Relaxed surfaces of GaGeCO3H3 (R-3)

Miller indices refer to the conventional cell with roughly a = 5.0 Å, c = 30.1 Å. A slab's termination, or an adsorbate's site, needn't be the most stable one. Unless it was free, the lattice is the bulk crystal's, which may come from another functional.

A (0001) slab (4 C, 4 Ga, 4 Ge, 12 H and 12 O atoms), relaxed in r2SCAN+rVV10:
36
Lattice="4.9397 0 0 -2.4698 4.2779 0 0 0 31.9647" pbc="T T F"
H 0.514 0.891 6.973
H -1.955 3.387 6.973
H 1.441 4.277 6.973
C 0 0 7.33
Ge 0 0 9.248
O 1.673 0 9.864
O -0.837 1.449 9.864
O 1.633 2.829 9.864
Ga 2.47 1.426 10.961
Ga 0 2.852 10.961
O 3.266 0 12.057
O 0.837 1.45 12.057
O -1.633 2.828 12.057
Ge 0 0 12.672
C 0 0 14.589
H 1.029 0.048 14.945
H 4.384 0.867 14.945
H 1.997 3.363 14.945
H 0.556 1.985 17.019
H -1.029 2.804 17.019
H 0.473 3.767 17.019
C 0 2.852 17.376
Ge 0 2.852 19.293
O 1.633 0.024 19.908
O 4.103 1.402 19.908
O 1.674 2.852 19.908
Ga 0 0 21.004
Ga 2.47 1.426 21.004
O 3.307 0.023 22.101
O 0.837 1.403 22.101
O 3.266 2.852 22.101
Ge 0 2.852 22.717
C 0 2.852 24.635
H -0.514 1.96 24.992
H 1.029 2.852 24.992
H -0.515 3.743 24.992

A (0001) slab (6 C, 6 Ga, 6 Ge, 18 H and 18 O atoms), relaxed in r2SCAN+rVV10 with the first 18 atoms held:
54
Lattice="4.9397 0 0 -2.4698 4.2779 0 0 0 42.0184" pbc="T T F"
H 0.551 1.984 17.024
H -1.027 2.809 17.024
H 0.477 3.763 17.024
C 0 2.852 17.381
Ge 0 2.852 19.297
O 1.633 0.023 19.913
O 4.103 1.403 19.913
O 1.673 2.852 19.913
Ga 0 0 21.009
Ga 2.47 1.426 21.009
O 3.306 0.023 22.106
O 0.837 1.403 22.106
O 3.267 2.852 22.106
Ge 0 2.852 22.721
C 0 2.852 24.638
H -0.477 1.941 24.995
H 1.027 2.895 24.995
H -0.551 3.72 24.995
H 0.514 0.891 6.973
H -1.955 3.387 6.973
H 1.441 4.277 6.973
C 0 0 7.33
Ge 0 0 9.248
O 1.673 0 9.864
O -0.837 1.449 9.864
O 1.633 2.829 9.864
Ga 2.47 1.426 10.961
Ga 0 2.852 10.961
O 3.266 0 12.057
O 0.837 1.45 12.057
O -1.633 2.828 12.057
Ge 0 0 12.672
C 0 0 14.589
H 1.029 0.048 14.945
H 4.384 0.867 14.945
H 1.997 3.363 14.945
H 3.026 0.559 27.073
H 1.441 1.378 27.073
H 2.943 2.341 27.073
C 2.47 1.426 27.43
Ge 2.47 1.426 29.347
O -0.796 1.426 29.962
O 1.633 2.876 29.962
O -0.837 4.254 29.962
Ga 0 0 31.058
Ga 0 2.852 31.058
O 0.796 1.426 32.154
O -1.633 2.875 32.154
O 0.837 4.255 32.154
Ge 2.47 1.426 32.771
C 2.47 1.426 34.688
H 1.956 0.534 35.045
H 3.499 1.427 35.045
H 1.955 2.317 35.045
